Relaxed structures: Pm-3m SrTl(110) on Pnma IrSi(010)

3 cells of SrTl(110) on 2 of IrSi(010), with [1-10] along [100]; the film is strained by +3.2% and −3.1% in the plane and −0.6% along its normal. The learned potential PET-MAD placed the film on the substrate, for up to three pairs of terminations. DFT then relaxed up to 6 Å on each side of the interface, with the rest of the substrate held and the rest of the film rigid, and the same atoms of each slab alone.

The interface (32 Ir, 32 Si, 15 Sr and 15 Tl atoms), relaxed in r2SCAN+rVV10:
94
Lattice="5.5291 0 0 0 12.4874 0 0 0 38.4" pbc="T T F"
Si 1.036 3.378 6.584
Si 3.8 5.994 6.582
Si 1.036 9.621 6.584
Si 3.8 12.238 6.582
Ir 0.09 1.271 6.708
Ir 2.854 1.856 6.701
Ir 0.09 7.515 6.708
Ir 2.854 8.1 6.701
Ir 2.785 4.443 8.005
Ir 0.021 4.923 8.006
Ir 2.785 10.687 8.005
Ir 0.021 11.167 8.006
Si 1.761 0.394 8.124
Si 4.521 2.734 8.128
Si 1.761 6.637 8.124
Si 4.521 8.977 8.128
Ir 5.517 1.284 9.785
Ir 2.751 1.839 9.787
Si 1.008 3.557 9.754
Si 3.772 5.809 9.754
Ir 5.517 7.527 9.785
Ir 2.751 8.083 9.787
Si 1.008 9.801 9.754
Si 3.772 12.053 9.754
Si 1.762 0.397 11.392
Si 4.526 2.725 11.392
Ir 2.748 4.4 11.392
Ir 5.512 4.966 11.392
Si 1.762 6.641 11.392
Si 4.526 8.969 11.392
Ir 2.748 10.643 11.392
Ir 5.512 11.21 11.392
Ir 0.001 1.294 13.027
Ir 2.762 1.861 13.017
Si 0.99 3.56 13.037
Si 3.733 5.851 13.031
Ir 5.516 7.505 12.989
Ir 2.751 8.082 12.998
Si 0.981 9.728 13.002
Si 3.768 12.095 13.004
Si 1.754 0.353 14.577
Si 4.501 2.805 14.585
Si 4.498 8.909 14.642
Ir 2.749 10.601 14.625
Ir 5.516 11.182 14.593
Ir 2.719 4.441 14.67
Ir 5.48 5.02 14.699
Si 1.742 6.709 14.691
Ir 0.038 1.294 16.118
Ir 2.798 1.872 16.156
Si 1.013 9.732 16.233
Si 3.776 12.154 16.19
Si 0.992 3.499 16.271
Si 3.707 5.818 16.361
Ir 5.461 7.548 16.419
Ir 2.712 8.019 16.494
Ir 5.496 11.328 17.628
Ir 2.691 10.688 17.669
Si 1.783 0.411 17.777
Si 4.492 2.644 17.819
Ir 5.37 4.887 17.79
Si 4.509 9.227 17.772
Ir 2.617 4.313 17.869
Si 1.591 6.509 17.881
Tl 1.146 9.656 19.824
Tl 1.066 1.902 19.904
Sr 3.971 7.214 19.863
Sr 3.902 12.034 20.159
Tl 1.193 5.309 20.304
Sr 3.944 3.586 20.64
Sr 1.171 7.789 22.847
Sr 1.155 11.927 23.08
Sr 1.157 3.582 23.193
Tl 3.936 9.848 23.153
Tl 3.91 1.46 23.284
Tl 3.931 5.737 23.297
Tl 1.161 1.52 25.911
Sr 3.926 3.601 25.911
Tl 1.161 5.682 25.911
Sr 3.926 7.763 25.911
Tl 1.161 9.845 25.911
Sr 3.926 11.926 25.911
Sr 1.159 3.598 28.685
Sr 1.159 7.76 28.685
Sr 1.159 11.923 28.685
Tl 3.926 1.517 28.972
Tl 3.926 5.68 28.972
Tl 3.926 9.842 28.972
Tl 1.162 1.515 31.41
Tl 1.162 5.677 31.41
Tl 1.162 9.839 31.41
Sr 3.925 3.596 31.778
Sr 3.925 7.759 31.778
Sr 3.925 11.921 31.778

The strained slab of Pm-3m SrTl(110) alone (15 Sr and 15 Tl atoms), relaxed in r2SCAN+rVV10:
30
Lattice="5.5291 0 0 0 12.4874 0 0 0 25.6" pbc="T T F"
Sr 3.957 3.621 6.942
Sr 3.957 7.783 6.942
Sr 3.957 11.946 6.942
Tl 1.194 1.539 7.296
Tl 1.194 5.702 7.296
Tl 1.194 9.864 7.296
Tl 3.959 1.541 9.758
Tl 3.959 5.704 9.758
Tl 3.959 9.866 9.758
Sr 1.192 3.623 10.023
Sr 1.192 7.785 10.023
Sr 1.192 11.947 10.023
Tl 1.193 1.544 12.791
Sr 3.957 3.626 12.791
Tl 1.193 5.707 12.791
Sr 3.957 7.788 12.791
Tl 1.193 9.869 12.791
Sr 3.957 11.95 12.791
Sr 1.191 3.622 15.564
Sr 1.191 7.785 15.564
Sr 1.191 11.947 15.564
Tl 3.958 1.542 15.852
Tl 3.958 5.704 15.852
Tl 3.958 9.867 15.852
Tl 1.193 1.539 18.29
Tl 1.193 5.702 18.29
Tl 1.193 9.864 18.29
Sr 3.957 3.621 18.657
Sr 3.957 7.783 18.657
Sr 3.957 11.946 18.657
